Relaxed structures from a DFT study of interstitial O in AlN (P63mc)

They can include metastable forms and reference structures, such as a clean host or a free molecule. Learned potentials proposed many of the starting structures, and made any amorphous part.

A periodic cell (Al150N150O, charge +1, net moment 1 μB), relaxed in r2SCAN:
301
Lattice="15.5355 0 0 -7.7677 13.4541 0 0 0 14.9367" pbc="T T T"
Al -0.001 1.798 0.001
Al 3.105 1.796 0
Al 12.428 1.796 0.001
Al -1.554 4.487 0.003
Al 1.551 4.487 0.003
Al 4.655 4.483 0.004
Al 7.766 4.491 0.009
Al 10.878 4.483 0.004
Al -3.1 7.181 0.013
Al -0.001 7.177 0.006
Al 3.097 7.181 0.013
Al 6.212 7.181 0.009
Al 9.321 7.181 0.009
Al -4.653 9.877 0.016
Al -1.553 9.868 0.004
Al 1.55 9.868 0.004
Al 4.651 9.877 0.016
Al 7.766 9.884 0.024
Al -6.215 12.565 0.006
Al -3.106 12.561 0.003
Al -0.001 12.556 0
Al 3.103 12.561 0.003
Al 6.212 12.565 0.006
N -0.001 1.795 1.901
N 3.105 1.794 1.899
N 6.212 1.787 1.888
N 9.32 1.787 1.888
N 12.428 1.794 1.899
N -1.555 4.486 1.902
N 1.552 4.486 1.902
N 4.655 4.483 1.896
N 7.766 4.485 1.911
N 10.878 4.483 1.896
N -3.105 7.177 1.907
N -0.001 7.175 1.904
N 3.102 7.177 1.907
N 6.216 7.175 1.914
N 9.317 7.175 1.914
N -4.658 9.869 1.91
N -1.554 9.865 1.903
N 1.551 9.865 1.903
N 4.655 9.869 1.91
N 7.766 9.874 1.915
N -6.215 12.559 1.904
N -3.108 12.556 1.9
N -0.001 12.554 1.897
N 3.105 12.556 1.9
N 6.213 12.559 1.904
Al 1.551 0.899 2.491
Al 4.657 0.894 2.484
Al 7.766 0.892 2.48
Al 10.876 0.894 2.484
Al 13.981 0.899 2.491
Al -0.001 3.588 2.49
Al 3.102 3.586 2.49
Al 6.201 3.576 2.471
Al 9.332 3.576 2.471
Al 12.431 3.586 2.49
Al -1.553 6.278 2.495
Al 1.55 6.278 2.495
Al 4.653 6.275 2.484
Al 7.766 6.278 2.502
Al 10.88 6.275 2.484
Al -3.105 8.97 2.497
Al -0.001 8.969 2.493
Al 3.102 8.97 2.497
Al 6.211 8.977 2.49
Al 9.322 8.977 2.49
Al -4.662 11.664 2.493
Al -1.555 11.659 2.489
Al 1.552 11.659 2.489
Al 4.659 11.664 2.493
Al 7.766 11.668 2.498
N 1.551 0.897 4.39
N 4.653 0.888 4.383
N 7.766 0.888 4.38
N 10.88 0.888 4.383
N 13.982 0.897 4.39
N -0.001 3.587 4.39
N 3.103 3.585 4.39
N 6.192 3.564 4.361
N 9.341 3.564 4.361
N 12.43 3.585 4.39
N -1.554 6.277 4.395
N 1.551 6.277 4.395
N 4.653 6.273 4.385
N 7.766 6.265 4.43
N 10.88 6.273 4.385
N -3.109 8.966 4.396
N -0.001 8.967 4.392
N 3.106 8.966 4.396
N 6.212 8.975 4.389
N 9.32 8.975 4.389
N -4.664 11.66 4.391
N -1.556 11.655 4.388
N 1.553 11.655 4.388
N 4.662 11.66 4.391
N 7.766 11.662 4.397
Al 7.766 4.416 4.896
Al 6.187 7.189 4.95
Al 9.346 7.189 4.95
Al -0.001 1.794 4.978
Al 3.104 1.791 4.976
Al 6.207 1.773 4.965
Al 9.326 1.773 4.965
Al 12.428 1.791 4.976
Al -1.553 4.482 4.979
Al 1.551 4.482 4.979
Al 4.656 4.478 4.97
Al 10.877 4.478 4.97
Al -3.104 7.173 4.982
Al -0.001 7.174 4.981
Al 3.102 7.173 4.982
Al -4.658 9.87 4.979
Al -1.554 9.863 4.98
Al 1.551 9.863 4.98
Al 4.655 9.87 4.979
Al 7.766 9.871 4.981
Al -0.001 12.548 4.974
Al -6.215 12.56 4.981
Al -3.109 12.551 4.975
Al 3.106 12.551 4.975
Al 6.213 12.56 4.981
N 7.766 4.377 6.769
N -0.001 1.795 6.878
N 3.107 1.793 6.878
N 6.207 1.763 6.864
N 9.326 1.763 6.864
N 12.426 1.793 6.878
N -1.557 4.483 6.88
N 1.554 4.483 6.88
N 4.667 4.483 6.878
N 10.866 4.483 6.878
N -3.116 7.17 6.886
N -0.001 7.173 6.881
N 3.113 7.171 6.886
N 6.214 7.176 6.864
N 9.319 7.176 6.864
N -4.663 9.864 6.879
N -1.556 9.859 6.881
N 1.553 9.859 6.881
N 4.66 9.864 6.879
N 7.766 9.866 6.887
N -3.109 12.547 6.874
N -0.001 12.542 6.875
N 3.107 12.547 6.874
N -6.216 12.559 6.881
N 6.213 12.559 6.881
Al 7.766 6.194 7.114
Al 6.203 3.548 7.435
Al 9.329 3.548 7.435
Al 1.551 0.9 7.467
Al 4.652 0.881 7.46
Al 7.766 0.878 7.457
Al 10.881 0.881 7.46
Al 13.982 0.9 7.467
Al -0.001 3.587 7.467
Al 3.105 3.586 7.466
Al 12.427 3.586 7.466
Al -1.555 6.276 7.465
Al 1.552 6.276 7.465
Al 4.667 6.275 7.47
Al 10.866 6.275 7.47
Al -3.109 8.968 7.469
Al -0.001 8.966 7.468
Al 3.107 8.968 7.468
Al 6.213 8.977 7.467
Al 9.32 8.977 7.467
Al -4.663 11.662 7.464
Al -1.557 11.653 7.465
Al 1.554 11.653 7.465
Al 4.66 11.662 7.464
Al 7.766 11.668 7.47
O 7.766 5.711 8.89
N 6.18 3.518 9.349
N 9.353 3.518 9.349
N 1.551 0.908 9.367
N 4.645 0.882 9.361
N 7.766 0.881 9.364
N 10.888 0.882 9.361
N 13.982 0.908 9.367
N -0.001 3.592 9.368
N 3.109 3.595 9.368
N 12.423 3.595 9.368
N -1.552 6.277 9.366
N 1.549 6.277 9.366
N 4.668 6.29 9.381
N 10.865 6.29 9.381
N -3.108 8.972 9.375
N -0.001 8.966 9.369
N 3.106 8.972 9.375
N 6.18 9.05 9.373
N 9.352 9.05 9.373
N -4.657 11.686 9.365
N -1.557 11.656 9.368
N 1.554 11.656 9.368
N 4.654 11.686 9.365
N 7.766 11.682 9.372
N 7.766 6.806 9.719
Al 6.192 1.739 9.955
Al 9.341 1.739 9.955
Al -0.001 1.801 9.958
Al 3.104 1.797 9.955
Al 12.429 1.797 9.955
Al 7.766 4.217 9.958
Al -1.553 4.484 9.958
Al 1.551 4.484 9.958
Al 4.662 4.479 9.961
Al 10.871 4.479 9.961
Al -3.082 7.177 9.962
Al -0.001 7.175 9.959
Al 3.079 7.177 9.962
Al -4.629 9.922 9.967
Al -1.549 9.866 9.961
Al 1.546 9.866 9.961
Al 4.626 9.922 9.967
Al 7.766 9.904 9.971
Al -0.001 12.543 9.956
Al -6.213 12.574 9.959
Al -3.106 12.558 9.959
Al 3.103 12.558 9.959
Al 6.211 12.574 9.959
Al 6.018 7.35 10.082
Al 9.515 7.35 10.082
N 7.766 4.509 11.805
N -0.001 1.799 11.858
N 3.108 1.799 11.855
N 6.215 1.799 11.854
N 9.317 1.799 11.854
N 12.424 1.799 11.855
N -1.555 4.489 11.858
N 1.553 4.489 11.858
N 4.662 4.494 11.86
N 10.871 4.494 11.86
N -3.104 7.18 11.861
N -0.001 7.178 11.858
N 3.101 7.18 11.861
N 6.174 7.214 11.934
N 9.358 7.214 11.934
N -4.655 9.882 11.867
N -1.553 9.868 11.86
N 1.551 9.868 11.86
N 4.653 9.882 11.867
N 7.766 9.876 11.872
N -6.213 12.565 11.86
N -3.104 12.563 11.859
N -0.001 12.557 11.855
N 3.101 12.563 11.859
N 6.21 12.565 11.86
Al 1.552 0.905 12.449
Al 4.658 0.901 12.45
Al 7.766 0.893 12.446
Al 10.875 0.901 12.45
Al 13.98 0.905 12.449
Al -0.001 3.591 12.449
Al 3.102 3.589 12.447
Al 6.205 3.592 12.449
Al 9.328 3.592 12.449
Al 12.43 3.589 12.447
Al 7.766 6.307 12.445
Al -1.549 6.28 12.453
Al 1.546 6.28 12.453
Al 4.633 6.277 12.486
Al 10.9 6.277 12.486
Al -3.103 8.976 12.456
Al -0.001 8.971 12.451
Al 3.101 8.976 12.456
Al 6.205 9.015 12.498
Al 9.328 9.015 12.498
Al -4.658 11.677 12.457
Al -1.554 11.662 12.45
Al 1.551 11.662 12.45
Al 4.655 11.677 12.457
Al 7.766 11.679 12.454
N 1.552 0.902 14.347
N 4.659 0.901 14.345
N 7.766 0.896 14.342
N 10.874 0.901 14.345
N 13.98 0.902 14.347
N -0.001 3.591 14.348
N 3.106 3.59 14.345
N 6.219 3.595 14.343
N 9.314 3.595 14.343
N 12.427 3.59 14.345
N 7.766 6.282 14.344
N -0.001 8.97 14.35
N -1.555 11.661 14.348
N 1.552 11.661 14.348
N -1.554 6.281 14.35
N 1.551 6.281 14.35
N 4.653 6.28 14.371
N 10.88 6.28 14.371
N -3.109 8.972 14.353
N 3.106 8.972 14.353
N 6.213 8.985 14.381
N 9.32 8.985 14.381
N -4.661 11.667 14.353
N 4.659 11.667 14.353
N 7.766 11.669 14.352
Al 6.214 1.792 14.93
Al 9.318 1.792 14.93

A periodic cell (Al150N150O), relaxed in r2SCAN:
301
Lattice="15.5355 0 0 -7.7677 13.4541 0 0 0 14.9367" pbc="T T T"
Al -0.002 1.785 0.007
Al 3.109 1.783 0.01
Al 6.217 1.791 0.003
Al 9.322 1.793 0.001
Al 12.426 1.793 0.001
Al -1.564 4.479 0.001
Al 4.674 4.477 0.015
Al 7.771 4.483 0.003
Al 10.872 4.484 0
Al 6.224 7.179 0.01
Al 9.32 7.176 0.002
Al -4.665 9.868 0.001
Al 1.553 9.878 0.001
Al 4.667 9.872 0.007
Al 7.767 9.868 0.002
Al -6.216 12.556 0.002
Al -3.109 12.557 0.002
Al -0.001 12.559 0
Al 3.107 12.559 0.001
Al 6.213 12.557 0.003
N -0.002 1.785 1.902
N 3.106 1.784 1.904
N 6.215 1.792 1.903
N 9.321 1.794 1.902
N 12.427 1.792 1.902
N -1.563 4.476 1.891
N 1.553 4.485 1.905
N 4.67 4.479 1.906
N 7.769 4.484 1.903
N 10.873 4.485 1.9
N -3.123 7.183 1.888
N -0.004 7.177 1.903
N 3.106 7.175 1.905
N 6.222 7.181 1.904
N 9.318 7.177 1.901
N -4.667 9.869 1.9
N -1.568 9.876 1.888
N 1.556 9.879 1.891
N 4.667 9.871 1.902
N 7.767 9.868 1.902
N -6.217 12.556 1.902
N -3.111 12.558 1.901
N -0.002 12.558 1.9
N 3.107 12.559 1.902
N 6.213 12.557 1.903
Al 1.551 0.893 2.494
Al 4.662 0.894 2.493
Al 7.768 0.896 2.492
Al 10.874 0.897 2.492
Al 13.979 0.895 2.493
Al -0.01 3.582 2.471
Al 3.114 3.58 2.473
Al 6.22 3.584 2.495
Al 9.322 3.587 2.492
Al 12.423 3.585 2.492
Al -1.576 6.272 2.452
Al 1.553 6.279 2.483
Al 4.67 6.275 2.473
Al 7.77 6.278 2.493
Al 10.869 6.279 2.489
Al -3.113 8.972 2.486
Al -0.006 8.991 2.452
Al 3.107 8.98 2.471
Al 6.216 8.972 2.494
Al 9.319 8.971 2.491
Al -4.663 11.661 2.491
Al -1.557 11.664 2.489
Al 1.553 11.666 2.492
Al 4.66 11.663 2.493
Al 7.766 11.661 2.492
N -1.593 6.265 4.333
N -0.009 9.009 4.333
N 1.551 0.898 4.394
N 4.662 0.896 4.392
N 7.768 0.897 4.392
N 10.874 0.897 4.392
N 13.979 0.896 4.393
N -0.015 3.579 4.367
N 3.12 3.577 4.368
N 6.218 3.585 4.394
N 9.321 3.587 4.392
N 12.424 3.585 4.391
N 1.548 6.281 4.413
N 4.677 6.272 4.368
N 7.769 6.277 4.392
N 10.865 6.278 4.388
N -3.111 8.971 4.386
N 3.107 8.986 4.367
N 6.212 8.97 4.394
N 9.318 8.971 4.391
N -4.664 11.662 4.391
N -1.558 11.668 4.388
N 1.553 11.665 4.391
N 4.66 11.663 4.393
N 7.765 11.661 4.393
Al 1.554 4.44 4.916
Al -0.069 7.215 4.85
Al 3.146 7.197 4.916
Al -0.005 1.793 4.981
Al 3.11 1.789 4.978
Al 6.216 1.792 4.982
Al 9.321 1.793 4.981
Al 12.426 1.794 4.982
Al -1.558 4.49 4.968
Al 4.664 4.482 4.972
Al 7.77 4.484 4.982
Al 10.873 4.485 4.981
Al -3.118 7.175 4.974
Al 6.219 7.175 4.978
Al 9.319 7.177 4.981
Al -4.664 9.868 4.98
Al -1.559 9.875 4.974
Al 1.546 9.867 4.968
Al 4.658 9.871 4.981
Al 7.766 9.868 4.982
Al -6.217 12.558 4.982
Al -3.11 12.558 4.981
Al -0.002 12.558 4.981
Al 3.105 12.558 4.982
Al 6.212 12.558 4.983
N -0.107 7.237 6.689
N 1.561 4.461 6.809
N 3.131 7.181 6.809
N -0.001 1.803 6.883
N 3.107 1.796 6.878
N 6.215 1.793 6.882
N 9.322 1.793 6.881
N 12.428 1.797 6.882
N -1.546 4.496 6.874
N 4.659 4.485 6.877
N 7.768 4.483 6.882
N 10.876 4.485 6.881
N -3.122 7.178 6.875
N 6.212 7.174 6.878
N 9.316 7.177 6.88
N -4.667 9.87 6.879
N -1.563 9.878 6.875
N 1.547 9.853 6.874
N 4.652 9.862 6.883
N 7.763 9.868 6.882
N -6.218 12.56 6.882
N -3.111 12.56 6.88
N 0 12.555 6.881
N 3.104 12.555 6.882
N 6.211 12.558 6.882
Al 1.499 6.31 7.006
Al 1.552 0.901 7.469
Al 4.66 0.898 7.468
Al 7.769 0.895 7.47
Al 10.875 0.896 7.47
Al 13.982 0.901 7.469
Al 0.011 3.606 7.468
Al 3.104 3.592 7.463
Al 6.214 3.587 7.47
Al 9.323 3.587 7.47
Al 12.435 3.595 7.468
Al -1.55 6.298 7.458
Al 4.655 6.279 7.463
Al 7.767 6.278 7.468
Al 10.87 6.28 7.47
Al -3.112 8.972 7.466
Al -0.016 8.956 7.458
Al 3.096 8.951 7.468
Al 6.21 8.968 7.469
Al 9.318 8.97 7.469
Al -4.664 11.662 7.469
Al -1.558 11.663 7.47
Al 1.55 11.65 7.468
Al 4.657 11.658 7.469
Al 7.765 11.661 7.47
O 1.025 6.583 8.654
N 1.554 0.897 9.372
N 4.668 0.89 9.368
N 7.771 0.894 9.369
N 10.876 0.895 9.369
N 13.981 0.898 9.369
N 0.017 3.597 9.376
N 3.121 3.562 9.368
N 6.216 3.586 9.372
N 9.325 3.585 9.369
N 12.437 3.59 9.37
N -1.579 6.287 9.378
N 4.69 6.279 9.368
N 7.777 6.275 9.368
N 10.868 6.278 9.369
N 3.107 8.949 9.376
N -3.115 8.974 9.37
N -0.02 8.986 9.378
N 6.214 8.968 9.372
N 9.317 8.97 9.369
N -4.664 11.663 9.369
N -1.557 11.666 9.369
N 1.556 11.651 9.37
N 4.659 11.659 9.369
N 7.765 11.661 9.37
N 1.697 6.195 9.9
Al -0.004 1.79 9.96
Al 3.12 1.773 9.961
Al 6.218 1.791 9.958
Al 9.323 1.792 9.958
Al 12.428 1.796 9.957
Al -1.549 4.498 9.965
Al 4.664 4.483 9.966
Al 7.772 4.482 9.958
Al 10.878 4.485 9.956
Al -3.121 7.179 9.963
Al -0.038 7.197 10.003
Al 6.238 7.174 9.961
Al 9.323 7.177 9.959
Al -4.666 9.869 9.958
Al -1.564 9.876 9.963
Al 1.544 9.855 9.965
Al 4.661 9.871 9.96
Al 7.766 9.868 9.959
Al -6.217 12.557 9.959
Al -3.108 12.555 9.959
Al 0.001 12.553 9.956
Al 3.105 12.555 9.957
Al 6.212 12.558 9.958
Al 1.583 4.363 10.072
Al 3.227 7.21 10.072
N -0.003 1.79 11.861
N 3.113 1.786 11.864
N 6.217 1.791 11.859
N 9.322 1.793 11.858
N 12.428 1.793 11.857
N -1.549 4.486 11.869
N 4.663 4.483 11.871
N 7.771 4.483 11.859
N 10.875 4.484 11.857
N -3.12 7.178 11.865
N -0.041 7.199 11.911
N 3.158 7.191 11.95
N 6.224 7.173 11.864
N 9.32 7.177 11.858
N -4.667 9.869 11.857
N -1.563 9.876 11.865
N 1.554 9.861 11.869
N 4.662 9.87 11.861
N 7.766 9.868 11.859
N -6.217 12.557 11.859
N -3.11 12.557 11.858
N 0 12.557 11.857
N 3.107 12.557 11.857
N 6.213 12.557 11.857
N 1.565 4.432 11.95
Al 1.554 0.895 12.45
Al 7.77 0.895 12.447
Al 10.875 0.896 12.447
Al 13.979 0.894 12.449
Al 6.221 3.583 12.449
Al 9.324 3.586 12.447
Al 12.427 3.587 12.446
Al 1.546 6.283 12.418
Al 10.868 6.278 12.448
Al -3.114 8.973 12.447
Al 6.215 8.969 12.45
Al 9.319 8.97 12.448
Al -4.663 11.661 12.448
Al -1.556 11.665 12.448
Al 1.553 11.661 12.446
Al 4.661 11.663 12.449
Al 7.766 11.661 12.448
Al 4.665 0.891 12.451
Al -0.01 3.573 12.482
Al 3.128 3.568 12.491
Al -1.571 6.282 12.467
Al 4.688 6.27 12.491
Al 7.774 6.276 12.451
Al -0.012 8.982 12.467
Al 3.114 8.985 12.482
N 1.553 0.896 14.35
N 7.769 0.897 14.348
N 10.874 0.897 14.348
N 13.98 0.895 14.348
N 6.221 3.583 14.349
N 9.322 3.586 14.348
N 12.422 3.584 14.345
N 1.551 6.279 14.344
N 10.868 6.276 14.346
N -3.114 8.973 14.344
N 6.215 8.97 14.35
N 9.318 8.97 14.348
N -4.663 11.662 14.348
N -1.555 11.667 14.346
N 1.553 11.667 14.345
N 4.661 11.663 14.348
N 7.766 11.661 14.349
N 4.663 0.895 14.35
N -0.008 3.58 14.372
N 3.12 3.579 14.38
N -1.565 6.276 14.365
N 4.674 6.271 14.38
N 7.77 6.277 14.35
N -0.004 8.98 14.365
N 3.109 8.98 14.372
Al 1.554 4.486 14.931
Al -3.119 7.18 14.932
Al -0.001 7.175 14.928
Al 3.105 7.174 14.931
Al -1.564 9.874 14.932

A periodic cell (Al150N150O, charge -2), relaxed in r2SCAN:
301
Lattice="15.5355 0 0 -7.7677 13.4541 0 0 0 14.9367" pbc="T T T"
Al 3.079 1.779 0.026
Al 6.204 1.791 0.007
Al 9.328 1.791 0.007
Al 12.454 1.778 0.026
Al 4.652 4.479 0.007
Al 7.766 4.485 0.009
Al 10.88 4.479 0.007
Al -3.108 7.176 0.004
Al -0.001 7.174 0.001
Al 3.105 7.176 0.004
Al 6.214 7.185 0.007
Al 9.318 7.185 0.007
Al -1.556 9.867 0.001
Al 1.553 9.867 0.001
Al 7.766 9.898 0.026
Al -0.001 12.556 0.004
N -0.001 1.93 1.783
N -6.098 12.489 1.783
N 6.095 12.489 1.783
N 3.075 1.776 1.917
N 6.208 1.793 1.904
N 9.325 1.793 1.904
N 12.457 1.776 1.917
N -1.566 4.511 1.896
N 1.563 4.511 1.896
N 4.656 4.481 1.904
N 7.766 4.485 1.907
N 10.877 4.481 1.904
N -3.108 7.176 1.902
N -0.001 7.18 1.901
N 3.105 7.176 1.902
N 6.214 7.18 1.904
N 9.318 7.18 1.904
N -4.645 9.844 1.896
N 4.642 9.844 1.896
N -1.552 9.865 1.901
N 1.549 9.865 1.901
N 7.766 9.902 1.917
N -3.081 12.554 1.896
N -0.001 12.557 1.902
N 3.078 12.554 1.896
Al 1.428 0.826 2.548
Al 14.104 0.826 2.548
Al 4.632 0.896 2.494
Al 7.766 0.898 2.488
Al 10.9 0.896 2.494
Al -0.001 3.612 2.468
Al 3.091 3.565 2.494
Al 6.208 3.585 2.492
Al 9.324 3.585 2.492
Al 12.441 3.565 2.494
Al -1.558 6.282 2.493
Al 1.555 6.282 2.493
Al 4.66 6.278 2.488
Al 7.766 6.284 2.492
Al 10.873 6.278 2.488
Al -3.107 8.965 2.493
Al -0.001 8.97 2.491
Al 3.104 8.965 2.493
Al 6.225 8.994 2.494
Al 9.307 8.994 2.494
Al -4.641 11.649 2.468
Al 4.639 11.649 2.468
Al -1.55 11.661 2.493
Al 1.548 11.661 2.493
Al 7.766 11.804 2.548
O -0.001 0 3.232
N 4.694 0.903 4.397
N 7.766 0.895 4.389
N 10.839 0.903 4.397
N -0.001 3.585 4.379
N 3.128 3.615 4.397
N 6.218 3.591 4.396
N 9.315 3.591 4.396
N 12.404 3.615 4.397
N -1.555 6.28 4.394
N 1.552 6.28 4.394
N 4.658 6.28 4.389
N 7.766 6.273 4.396
N 10.875 6.28 4.389
N 6.201 8.937 4.397
N 9.332 8.937 4.397
N -3.107 8.969 4.394
N -0.001 8.97 4.392
N 3.105 8.969 4.394
N -4.665 11.662 4.379
N -1.554 11.66 4.394
N 1.551 11.66 4.394
N 4.662 11.662 4.379
N 1.683 0.973 4.534
N 13.85 0.973 4.534
N 7.766 11.509 4.534
Al -0.001 1.747 4.95
Al -6.257 12.581 4.95
Al 6.254 12.581 4.95
Al 3.177 1.835 5.027
Al 6.226 1.795 4.981
Al 9.306 1.795 4.981
Al 12.355 1.835 5.027
Al -1.554 4.471 4.972
Al 1.551 4.471 4.972
Al 4.666 4.496 4.981
Al 7.766 4.485 4.984
Al 10.866 4.496 4.981
Al -3.109 7.175 4.978
Al -0.001 7.173 4.977
Al 3.106 7.175 4.978
Al 6.206 7.164 4.981
Al 9.326 7.164 4.981
Al 7.766 9.784 5.027
Al -4.674 9.874 4.972
Al -1.557 9.868 4.977
Al 1.554 9.868 4.977
Al 4.671 9.874 4.972
Al -3.121 12.564 4.972
Al -0.001 12.558 4.978
Al 3.118 12.564 4.972
N -0.001 1.801 6.884
N 3.15 1.82 6.928
N 6.224 1.798 6.885
N 9.309 1.798 6.885
N 12.382 1.82 6.928
N -1.559 4.487 6.879
N 1.556 4.487 6.879
N 4.668 4.493 6.885
N 7.766 4.485 6.887
N 10.865 4.493 6.885
N -3.11 7.175 6.881
N -0.001 7.177 6.879
N 3.107 7.175 6.881
N 6.21 7.164 6.885
N 9.322 7.164 6.885
N 7.766 9.815 6.928
N -4.662 9.862 6.879
N -1.554 9.866 6.879
N 1.551 9.866 6.879
N 4.659 9.862 6.879
N -6.209 12.554 6.884
N -3.105 12.56 6.879
N -0.001 12.559 6.881
N 3.102 12.56 6.879
N 6.206 12.554 6.884
Al 1.563 0.904 7.425
Al 13.969 0.904 7.425
Al 7.766 11.647 7.425
Al 4.675 0.897 7.48
Al 7.766 0.897 7.474
Al 10.858 0.897 7.48
Al -0.001 3.582 7.456
Al 3.114 3.601 7.48
Al 6.214 3.589 7.474
Al 9.319 3.589 7.474
Al 12.419 3.601 7.48
Al -1.555 6.278 7.463
Al 1.552 6.278 7.463
Al 4.66 6.279 7.474
Al 7.766 6.277 7.474
Al 10.873 6.279 7.474
Al -3.109 8.97 7.463
Al -0.001 8.97 7.466
Al 3.107 8.97 7.463
Al 6.205 8.956 7.48
Al 9.327 8.956 7.48
Al -4.667 11.663 7.456
Al -1.556 11.661 7.463
Al 1.553 11.661 7.463
Al 4.664 11.663 7.456
N 1.558 0.901 9.345
N 13.974 0.901 9.345
N 7.766 11.653 9.345
N 4.672 0.895 9.375
N 7.766 0.897 9.375
N 10.861 0.895 9.375
N -0.001 3.598 9.36
N 3.11 3.6 9.375
N 6.214 3.588 9.376
N 9.319 3.588 9.376
N 12.423 3.6 9.375
N -1.555 6.283 9.364
N 1.552 6.283 9.364
N 4.659 6.279 9.375
N 7.766 6.278 9.376
N 10.873 6.279 9.375
N -3.104 8.967 9.364
N -0.001 8.97 9.366
N 3.102 8.967 9.364
N 6.205 8.96 9.375
N 9.328 8.96 9.375
N -4.654 11.656 9.36
N -1.551 11.658 9.364
N 1.548 11.658 9.364
N 4.651 11.656 9.36
Al -0.001 1.792 9.923
Al 3.106 1.794 9.939
Al 12.426 1.794 9.939
Al 7.766 9.866 9.939
Al -6.218 12.559 9.923
Al 6.215 12.559 9.923
Al 6.214 1.794 9.968
Al 9.318 1.794 9.968
Al -1.555 4.488 9.951
Al 1.552 4.488 9.951
Al 4.66 4.486 9.968
Al 7.766 4.485 9.966
Al 10.873 4.486 9.968
Al -3.108 7.176 9.958
Al -0.001 7.176 9.954
Al 3.105 7.176 9.958
Al 6.212 7.174 9.968
Al 9.321 7.174 9.968
Al -4.66 9.865 9.951
Al -1.555 9.866 9.954
Al 1.552 9.866 9.954
Al 4.657 9.865 9.951
Al -3.106 12.556 9.951
Al -0.001 12.556 9.958
Al 3.103 12.556 9.951
N -0.001 1.799 11.823
N 3.111 1.797 11.838
N 12.422 1.797 11.838
N -1.561 4.491 11.845
N 1.558 4.491 11.845
N -4.66 9.858 11.845
N 4.657 9.858 11.845
N 7.766 9.861 11.838
N -6.211 12.555 11.823
N -3.1 12.56 11.845
N 3.097 12.56 11.845
N 6.208 12.555 11.823
N 6.214 1.795 11.865
N 9.318 1.795 11.865
N 4.661 4.486 11.865
N 7.766 4.485 11.865
N 10.871 4.486 11.865
N -3.109 7.175 11.857
N -0.001 7.176 11.854
N 3.106 7.175 11.857
N 6.213 7.174 11.865
N 9.32 7.174 11.865
N -1.554 9.866 11.854
N 1.551 9.866 11.854
N -0.001 12.558 11.857
Al 1.551 0.897 12.418
Al 4.652 0.898 12.448
Al 10.88 0.898 12.448
Al 13.981 0.897 12.418
Al -0.001 3.593 12.419
Al 3.103 3.582 12.448
Al 12.43 3.582 12.448
Al -1.555 6.278 12.447
Al 1.552 6.278 12.447
Al -3.11 8.97 12.447
Al -0.001 8.97 12.447
Al 3.107 8.97 12.447
Al 6.217 8.975 12.448
Al 9.316 8.975 12.448
Al -4.658 11.658 12.419
Al -1.556 11.661 12.447
Al 1.553 11.661 12.447
Al 4.655 11.658 12.419
Al 7.766 11.661 12.418
Al 7.766 0.897 12.455
Al 6.212 3.588 12.457
Al 9.32 3.588 12.457
Al 4.659 6.279 12.455
Al 7.766 6.279 12.457
Al 10.874 6.279 12.455
N 1.551 0.897 14.299
N 4.653 0.898 14.347
N 10.88 0.898 14.347
N 13.981 0.897 14.299
N -0.001 3.619 14.295
N 3.103 3.582 14.347
N 12.43 3.582 14.347
N -1.556 6.283 14.344
N 1.553 6.283 14.344
N -3.105 8.966 14.344
N -0.001 8.97 14.346
N 3.102 8.966 14.344
N 6.216 8.975 14.347
N 9.316 8.975 14.347
N -4.635 11.645 14.295
N 4.633 11.645 14.295
N -1.55 11.659 14.344
N 1.548 11.659 14.344
N 7.766 11.661 14.299
N 7.766 0.898 14.353
N 6.213 3.588 14.353
N 9.32 3.588 14.353
N 4.66 6.279 14.353
N 7.766 6.279 14.353
N 10.873 6.279 14.353
Al -0.001 1.815 14.894
Al -1.55 4.482 14.934
Al 1.548 4.482 14.934
Al -4.662 9.872 14.934
Al 4.659 9.872 14.934
Al -6.198 12.547 14.894
Al 6.195 12.547 14.894
Al -3.113 12.555 14.934
Al 3.11 12.555 14.934
